Relaxed structures: P-3m1 Ta2C(01-11) on Pm-3m BaSnO3(100)

3 cells of Ta2C(01-11) on 3 of BaSnO3(100), with [11-2-3] along [011]; the film is strained by +1.5% and −4.0% in the plane and +0.8% along its normal. The learned potential PET-MAD placed the film on the substrate, for up to three pairs of terminations. DFT then relaxed up to 6 Å on each side of the interface, with the rest of the substrate held and the rest of the film rigid, and the same atoms of each slab alone.

The interface (15 Ba, 15 C, 45 O, 15 Sn and 30 Ta atoms), relaxed in r2SCAN+rVV10:
120
Lattice="4.1233 4.1233 0 -8.2465 4.1233 0 0 0 44.8" pbc="T T F"
O -2.065 2.06 7.094
O 2.059 2.06 7.094
O -2.065 6.183 7.094
Ba -8.245 4.122 7.218
Ba -4.122 4.122 7.218
Ba 0.001 4.122 7.218
Sn -2.063 2.059 9.133
Sn 2.06 2.059 9.133
Sn -2.063 6.183 9.133
O 0 2.06 9.155
O -6.184 4.122 9.155
O -2.061 4.122 9.155
O 2.062 4.122 9.155
O -4.123 6.183 9.155
O 0 6.183 9.155
O -2.063 2.062 11.204
O 2.061 2.062 11.204
Ba -4.126 4.12 11.233
Ba -0.002 4.12 11.233
Ba 4.121 4.12 11.233
O -2.063 6.185 11.204
O -4.123 2.062 13.267
Sn -2.062 2.062 13.267
O 0 2.062 13.267
Sn 2.062 2.062 13.267
O -6.185 4.123 13.267
O -2.062 4.123 13.267
O 2.062 4.123 13.267
O -4.123 6.185 13.267
Sn -2.062 6.185 13.267
Ba 0 0 15.329
O -2.062 2.062 15.329
O 2.062 2.062 15.329
Ba -4.123 4.123 15.329
Ba 0 4.123 15.329
O -2.062 6.185 15.329
O -4.123 2.062 17.39
Sn -2.062 2.062 17.39
O 0 2.062 17.39
Sn 2.062 2.062 17.39
O -6.185 4.123 17.39
O -2.062 4.123 17.39
O 2.062 4.123 17.39
O -4.123 6.185 17.39
Sn -2.062 6.185 17.39
Ba 0 0 19.452
O -2.062 2.062 19.452
O 2.062 2.062 19.452
Ba -4.123 4.123 19.452
Ba 0 4.123 19.452
O -2.062 6.185 19.452
Sn -2.068 2.045 21.521
O 2.053 4.118 21.531
Sn -6.163 6.197 21.508
O -4.116 6.2 21.528
Sn -2.073 6.185 21.518
O 0.014 2.042 21.558
O -6.141 4.132 21.578
O -2.082 4.116 21.594
O -0.016 6.16 21.579
Ba 0.04 0.089 23.507
Ba -4.122 4.066 23.524
Ba -0.038 4.073 23.543
O -2.05 2.022 23.648
O -6.109 6.249 23.624
O -2.17 6.205 23.656
O -0.245 5.668 25.636
Sn -5.927 6.272 25.66
Sn -2.163 6.354 25.71
Sn -2.213 1.83 25.794
O -6.466 4.286 25.764
O -4.038 5.551 25.781
O 0.337 2.636 25.929
O 2.842 4.097 25.857
O -2.191 4.364 27.169
Ta 0.422 2.732 27.895
Ta -6.408 4.086 28.01
Ta -0.869 5.515 28.114
C -5.818 6.18 28.063
C -4.455 3.408 28.216
C 1.074 4.778 28.226
Ta -3.78 5.424 28.252
Ta 3.064 4.115 28.389
Ta -2.421 2.754 28.462
Ta -5.992 6.049 30.335
Ta -4.612 3.324 30.423
Ta 0.88 4.656 30.417
C -3.971 5.402 30.522
C -2.594 2.628 30.6
C 2.905 4.003 30.558
Ta -3.324 7.453 30.742
Ta -0.56 1.962 30.769
Ta -1.957 4.731 30.76
Ta -2.807 2.52 32.746
Ta 2.691 3.895 32.746
Ta -4.181 5.269 32.746
C -0.784 1.857 32.94
C -2.158 4.606 32.94
C -3.533 7.355 32.94
Ta -0.134 3.946 33.134
Ta -7.006 5.321 33.134
Ta -1.508 6.695 33.134
Ta -1.003 1.771 35.148
Ta -2.378 4.52 35.148
Ta -3.752 7.269 35.148
C 1.024 1.093 35.326
C -0.351 3.842 35.326
C -1.725 6.591 35.326
Ta 1.672 3.167 35.445
Ta -5.2 4.542 35.445
Ta 0.297 5.916 35.445
Ta 0.923 1.03 37.456
Ta -0.452 3.779 37.456
Ta -1.826 6.528 37.456
Ta -3.362 3.727 37.724
Ta 2.136 5.101 37.724
Ta -4.736 6.475 37.724
C 1.541 3.069 37.766
C -5.331 4.443 37.766
C 0.167 5.818 37.766

The strained slab of P-3m1 Ta2C(01-11) alone (15 C and 30 Ta atoms), relaxed in r2SCAN+rVV10:
45
Lattice="4.1233 4.1233 0 -8.2465 4.1233 0 0 0 23.04" pbc="T T F"
C -4.419 3.46 6.643
C 1.079 4.834 6.643
C -5.793 6.209 6.643
Ta 0.457 2.778 6.706
Ta -6.415 4.152 6.706
Ta -0.917 5.527 6.705
Ta -2.437 2.749 6.998
Ta 3.061 4.124 6.998
Ta -3.812 5.498 6.998
Ta -4.602 3.334 8.975
Ta 0.896 4.708 8.975
Ta -5.976 6.082 8.975
C -2.58 2.67 9.149
C 2.918 4.045 9.149
C -3.954 5.419 9.149
Ta -0.552 2.003 9.34
Ta -1.927 4.751 9.34
Ta -3.301 7.5 9.34
Ta -2.79 2.557 11.327
Ta 2.708 3.931 11.327
Ta -4.165 5.305 11.327
C -0.767 1.893 11.521
C -2.141 4.642 11.521
C -3.516 7.391 11.521
Ta -0.117 3.983 11.715
Ta -6.989 5.357 11.715
Ta -1.492 6.732 11.715
Ta -0.987 1.807 13.73
Ta -2.361 4.556 13.73
Ta -3.736 7.305 13.73
C 1.041 1.13 13.907
C -0.334 3.879 13.907
C -1.708 6.628 13.907
Ta 1.688 3.204 14.026
Ta -5.184 4.578 14.026
Ta 0.314 5.952 14.026
Ta 0.939 1.066 16.038
Ta -0.435 3.815 16.038
Ta -1.809 6.564 16.038
Ta -1.971 1.014 16.305
C 1.558 3.105 16.347
Ta -3.345 3.763 16.305
C -5.314 4.48 16.347
C 0.184 5.854 16.347
Ta -4.72 6.512 16.305
